Relaxed structures: Pm-3m ThRh3(110) on P63/mmc SrCuAs(10-12)

2 cells of ThRh3(110) on 1 of SrCuAs(10-12), with [001] along [1-210]; the film is strained by +3.6% and −2.9% in the plane and −0.2% along its normal. The learned potential PET-MAD placed the film on the substrate, for up to three pairs of terminations. DFT then relaxed up to 6 Å on each side of the interface, with the rest of the substrate held and the rest of the film rigid, and the same atoms of each slab alone.

The interface (16 As, 16 Cu, 24 Rh, 16 Sr and 8 Th atoms), relaxed in r2SCAN+rVV10:
80
Lattice="4.242 0 0 0 11.2447 0 0 0 44.8" pbc="T T F"
As 0 8.104 6.531
Cu 2.117 2.64 6.714
Sr 2.119 5.862 6.752
Sr 4.236 11.199 6.936
As 4.236 3.276 7.254
Cu 2.12 8.893 7.34
Cu 4.242 4.893 9.135
As 2.121 10.558 9.187
Sr 2.118 2.48 9.724
Sr 4.24 8.094 9.663
Cu 4.241 0.075 10.116
As 2.119 5.656 10.081
As 0 1.654 11.961
Cu 2.121 7.276 11.961
Sr 0 4.865 12.425
Sr 2.121 10.488 12.425
Cu 2.121 2.454 12.888
As 0 8.076 12.888
As 2.121 4.054 14.742
Cu 0 9.677 14.742
Sr 0 1.643 15.206
Sr 2.121 7.266 15.206
Cu 0 4.854 15.669
As 2.121 10.477 15.669
Cu 2.121 0.832 17.523
As 0 6.455 17.523
Sr 2.121 4.043 17.987
Sr 0 9.666 17.987
As 0 1.632 18.45
Cu 2.121 7.255 18.45
Cu 0 3.233 20.304
As 2.121 8.855 20.304
Sr 2.121 0.822 20.768
Sr 0 6.444 20.768
As 2.121 4.033 21.231
Cu 0 9.655 21.231
As 0.018 0.023 23.085
Cu 2.054 5.633 23.07
Sr 4.222 3.223 23.547
Sr 2.093 8.826 23.554
As 4.151 6.463 23.935
Cu 2.155 0.751 24.016
As 2.109 2.378 25.875
Cu 4.178 7.885 25.974
Sr 1.682 5.519 26.293
Sr 0.208 11.186 26.414
Cu 4.229 3.019 26.742
As 2.107 8.706 26.724
Rh 2.622 1.56 28.235
Rh 3.008 7.123 28.395
Rh 3.132 4.472 28.517
Rh 2.624 10.193 28.538
Rh 0.909 5.766 29.605
Rh 0.527 0.147 29.659
Th 0.737 2.921 29.707
Th 0.675 8.559 29.692
Rh 2.793 1.53 31.143
Rh 2.803 4.316 31.215
Rh 2.784 7.16 31.176
Rh 2.78 9.932 31.216
Th 0.671 0.135 32.58
Rh 0.675 2.938 32.621
Th 0.67 5.753 32.562
Rh 0.667 8.561 32.615
Rh 2.794 1.535 34.009
Rh 2.795 4.345 34.008
Rh 2.794 7.157 34.009
Rh 2.795 9.967 34.008
Rh 0.673 0.133 35.48
Th 0.669 2.944 35.475
Rh 0.673 5.755 35.48
Th 0.669 8.567 35.475
Rh 2.794 1.513 36.957
Rh 2.796 4.365 36.962
Rh 2.794 7.136 36.957
Rh 2.796 9.988 36.962
Rh 0.676 2.939 38.211
Rh 0.676 8.561 38.211
Th 0.677 0.136 38.277
Th 0.677 5.758 38.277

The slab of P63/mmc SrCuAs(10-12) alone (16 As, 16 Cu and 16 Sr atoms), relaxed in r2SCAN+rVV10:
48
Lattice="4.242 0 0 0 11.2447 0 0 0 33.6" pbc="T T F"
As 0 8.104 6.734
Cu 2.117 2.64 6.917
Sr 2.119 5.862 6.956
Sr 4.236 11.199 7.14
As 4.236 3.276 7.458
Cu 2.12 8.893 7.543
Cu 4.242 4.893 9.338
As 2.121 10.558 9.39
Sr 2.118 2.48 9.928
Sr 4.24 8.094 9.867
Cu 4.241 0.075 10.319
As 2.119 5.656 10.285
As 0 1.654 12.165
Cu 2.121 7.276 12.165
Sr 0 4.865 12.628
Sr 2.121 10.488 12.628
Cu 2.121 2.454 13.092
As 0 8.076 13.092
As 2.121 4.054 14.946
Cu 0 9.677 14.946
Sr 0 1.643 15.409
Sr 2.121 7.266 15.409
Cu 0 4.854 15.873
As 2.121 10.477 15.873
Cu 2.121 0.832 17.727
As 0 6.455 17.727
Sr 2.121 4.043 18.19
Sr 0 9.666 18.19
As 0 1.632 18.654
Cu 2.121 7.255 18.654
Cu 0 3.233 20.508
As 2.121 8.855 20.508
Sr 2.121 0.822 20.971
Sr 0 6.444 20.971
As 2.121 4.033 21.435
Cu 0 9.655 21.435
As 0 0.037 23.317
Cu 2.121 5.597 23.283
Sr 0 3.201 23.692
Sr 2.121 8.828 23.761
As 0.001 6.355 24.209
Cu 2.122 0.779 24.267
As 2.122 2.428 26.143
Cu 0.001 8.011 26.065
Sr 2.122 5.736 26.439
Cu 0.001 2.951 26.741
Sr 0.001 11.038 26.681
As 2.122 8.832 26.869

The strained slab of Pm-3m ThRh3(110) alone (24 Rh and 8 Th atoms), relaxed in r2SCAN+rVV10:
32
Lattice="4.242 0 0 0 11.2447 0 0 0 23.04" pbc="T T F"
Rh 2.74 1.472 6.649
Rh 2.74 4.428 6.646
Rh 2.74 7.094 6.649
Rh 2.74 10.051 6.647
Th 0.619 2.953 7.609
Th 0.619 8.575 7.608
Rh 0.619 0.142 7.811
Rh 0.619 5.764 7.811
Rh 2.74 1.595 9.268
Rh 2.74 4.31 9.268
Rh 2.74 7.217 9.268
Rh 2.74 9.932 9.268
Rh 0.619 2.951 10.647
Rh 0.619 8.573 10.647
Th 0.619 0.14 10.665
Th 0.619 5.763 10.665
Rh 2.74 1.545 12.08
Rh 2.74 4.356 12.079
Rh 2.74 7.168 12.08
Rh 2.74 9.978 12.079
Th 0.615 2.955 13.545
Th 0.615 8.578 13.545
Rh 0.618 0.144 13.55
Rh 0.618 5.766 13.55
Rh 2.74 1.524 15.028
Rh 2.741 4.376 15.032
Rh 2.74 7.146 15.028
Rh 2.741 9.998 15.032
Th 0.623 0.146 16.348
Rh 0.621 2.95 16.281
Th 0.623 5.769 16.348
Rh 0.621 8.572 16.281

The interface (16 As, 16 Cu, 24 Rh, 16 Sr and 8 Th atoms), relaxed in r2SCAN+rVV10:
80
Lattice="4.242 0 0 0 11.2447 0 0 0 46.08" pbc="T T F"
As 0 8.104 6.819
Cu 2.117 2.64 7.002
Sr 2.119 5.862 7.041
Sr 4.236 11.199 7.225
As 4.236 3.276 7.543
Cu 2.12 8.893 7.628
Cu 4.242 4.893 9.423
As 2.121 10.558 9.476
Sr 2.118 2.48 10.013
Sr 4.24 8.094 9.952
Cu 4.241 0.075 10.405
As 2.119 5.656 10.37
As 0 1.654 12.25
Cu 2.121 7.276 12.25
Sr 0 4.865 12.713
Sr 2.121 10.488 12.713
Cu 2.121 2.454 13.177
As 0 8.076 13.177
As 2.121 4.054 15.031
Cu 0 9.677 15.031
Sr 0 1.643 15.494
Sr 2.121 7.266 15.494
Cu 0 4.854 15.958
As 2.121 10.477 15.958
Cu 2.121 0.832 17.812
As 0 6.455 17.812
Sr 2.121 4.043 18.275
Sr 0 9.666 18.275
As 0 1.632 18.739
Cu 2.121 7.255 18.739
Cu 0 3.233 20.593
As 2.121 8.855 20.593
Sr 2.121 0.822 21.056
Sr 0 6.444 21.056
As 2.121 4.033 21.52
Cu 0 9.655 21.52
As 0 0.012 23.387
Cu 2.121 5.607 23.373
Sr 0 3.215 23.801
Sr 2.121 8.81 23.801
Cu 2.121 0.745 24.333
As 0 6.39 24.265
As 2.12 2.429 26.108
Cu 0 7.888 26.165
Sr 2.121 5.599 26.63
Sr 4.241 11.129 26.694
As 2.121 8.666 26.926
Cu 4.241 3.097 27.07
Rh 2.12 3.431 28.453
Rh 2.119 10.043 28.842
Rh 4.241 4.832 29.539
Th 4.241 7.636 29.62
Th 4.24 1.993 29.861
Rh 4.24 10.476 29.948
Rh 2.119 6.239 30.98
Rh 2.119 0.572 31.203
Rh 2.12 3.435 31.194
Rh 2.119 8.995 31.259
Rh 4.24 7.635 32.548
Th 4.241 4.878 32.563
Rh 4.24 2.067 32.651
Th 4.24 10.469 32.734
Rh 2.119 0.668 34.077
Rh 2.119 3.476 34.075
Rh 2.119 6.291 34.077
Rh 2.119 9.098 34.075
Th 0 2.088 35.465
Rh 4.239 4.88 35.541
Th 0 7.71 35.465
Rh 4.239 10.502 35.541
Rh 2.12 0.556 36.84
Rh 2.12 6.179 36.84
Rh 2.117 3.442 37.022
Rh 2.117 9.064 37.022
Rh 4.239 1.988 38.265
Rh 4.239 7.611 38.265
Th 0.001 4.758 38.504
Th 0.001 10.38 38.504
Rh 2.119 1.094 39.347
Rh 2.119 6.717 39.347

The strained slab of Pm-3m ThRh3(110) alone (24 Rh and 8 Th atoms), relaxed in r2SCAN+rVV10:
32
Lattice="4.242 0 0 0 11.2447 0 0 0 24" pbc="T T F"
Rh 2.117 3.851 6.698
Rh 2.119 9.472 6.698
Th 4.24 1.829 7.571
Th 4.238 7.452 7.569
Rh 4.238 4.681 7.793
Rh 4.239 10.303 7.794
Rh 2.118 0.498 9.031
Rh 2.117 6.121 9.03
Rh 2.118 3.261 9.197
Rh 2.117 8.883 9.196
Rh 4.239 1.96 10.493
Rh 4.239 7.583 10.492
Th 4.239 4.787 10.608
Th 4.239 10.409 10.609
Rh 2.118 0.6 12.009
Rh 2.118 3.407 12.008
Rh 2.118 6.222 12.009
Rh 2.118 9.03 12.008
Th 4.24 2.019 13.398
Th 4.24 7.642 13.398
Rh 4.238 4.812 13.473
Rh 4.238 10.434 13.473
Rh 2.119 0.488 14.772
Rh 2.119 6.11 14.772
Rh 2.115 3.373 14.954
Rh 2.115 8.996 14.954
Rh 4.237 1.92 16.198
Rh 4.237 7.542 16.198
Th 4.242 4.69 16.436
Th 4.242 10.312 16.436
Rh 2.117 1.026 17.279
Rh 2.117 6.648 17.279

The interface (16 As, 16 Cu, 24 Rh, 16 Sr and 8 Th atoms), relaxed in r2SCAN+rVV10:
80
Lattice="4.242 0 0 0 11.2447 0 0 0 46.08" pbc="T T F"
As 0 8.104 7.021
Cu 2.117 2.64 7.204
Sr 2.119 5.862 7.243
Sr 4.236 11.199 7.426
As 4.236 3.276 7.745
Cu 2.12 8.893 7.83
Cu 4.242 4.893 9.625
As 2.121 10.558 9.677
Sr 2.118 2.48 10.215
Sr 4.24 8.094 10.154
Cu 4.241 0.075 10.606
As 2.119 5.656 10.572
As 0 1.654 12.452
Cu 2.121 7.276 12.452
Sr 0 4.865 12.915
Sr 2.121 10.488 12.915
Cu 2.121 2.454 13.379
As 0 8.076 13.379
As 2.121 4.054 15.233
Cu 0 9.677 15.233
Sr 0 1.643 15.696
Sr 2.121 7.266 15.696
Cu 0 4.854 16.16
As 2.121 10.477 16.16
Cu 2.121 0.832 18.014
As 0 6.455 18.014
Sr 2.121 4.043 18.477
Sr 0 9.666 18.477
As 0 1.632 18.941
Cu 2.121 7.255 18.941
Cu 0 3.233 20.795
As 2.121 8.855 20.795
Sr 2.121 0.822 21.258
Sr 0 6.444 21.258
As 2.121 4.033 21.722
Cu 0 9.655 21.722
Cu 2.12 5.617 23.523
As 0.001 0.024 23.578
Sr 2.122 8.853 23.984
Sr 0.001 3.172 24.113
As 4.24 6.414 24.441
Cu 2.124 0.787 24.55
Cu 4.239 7.976 26.329
As 2.129 2.411 26.426
Sr 2.116 5.52 26.607
Sr 0.061 11.171 26.89
As 2.119 8.865 27.058
Cu 0.217 3.378 27.983
Rh 2.41 10.17 29.315
Th 2.334 1.691 29.445
Rh 2.421 4.572 29.401
Th 2.488 7.368 29.615
Rh 0.278 3.124 30.647
Rh 0.224 0.287 30.753
Rh 0.325 5.929 30.818
Rh 0.285 8.796 30.841
Rh 2.389 1.721 32.27
Th 2.419 4.493 32.252
Rh 2.411 7.323 32.342
Th 2.38 10.174 32.283
Rh 0.271 0.313 33.705
Rh 0.288 3.102 33.686
Rh 0.288 5.919 33.702
Rh 0.274 8.739 33.696
Th 2.4 1.713 35.155
Rh 2.401 4.526 35.157
Th 2.4 7.335 35.155
Rh 2.401 10.148 35.157
Rh 0.279 0.251 36.518
Rh 0.278 3.175 36.518
Rh 0.279 5.873 36.518
Rh 0.278 8.798 36.518
Rh 2.401 1.717 37.935
Rh 2.401 7.34 37.935
Th 2.398 4.524 38.32
Th 2.398 10.146 38.32
Rh 0.279 0.394 39.127
Rh 0.28 3.023 39.127
Rh 0.279 6.017 39.127
Rh 0.28 8.646 39.127

The strained slab of Pm-3m ThRh3(110) alone (24 Rh and 8 Th atoms), relaxed in r2SCAN+rVV10:
32
Lattice="4.242 0 0 0 11.2447 0 0 0 23.04" pbc="T T F"
Th 2.403 1.702 6.7
Th 2.404 7.324 6.7
Rh 2.402 4.511 6.759
Rh 2.402 10.13 6.759
Rh 0.281 0.3 7.984
Rh 0.281 3.099 7.988
Rh 0.281 5.923 7.986
Rh 0.281 8.721 7.989
Rh 2.402 1.701 9.467
Th 2.402 4.513 9.513
Rh 2.402 7.324 9.467
Th 2.402 10.136 9.514
Rh 0.281 0.311 10.931
Rh 0.281 3.095 10.931
Rh 0.282 5.933 10.931
Rh 0.281 8.718 10.931
Th 2.402 1.702 12.373
Rh 2.402 4.515 12.375
Th 2.402 7.324 12.373
Rh 2.402 10.137 12.375
Rh 0.281 0.24 13.736
Rh 0.28 3.165 13.737
Rh 0.281 5.862 13.736
Rh 0.28 8.787 13.737
Rh 2.403 1.707 15.153
Rh 2.403 7.329 15.153
Th 2.4 4.513 15.538
Th 2.4 10.135 15.538
Rh 0.281 0.384 16.345
Rh 0.282 3.013 16.346
Rh 0.281 6.006 16.345
Rh 0.282 8.635 16.346
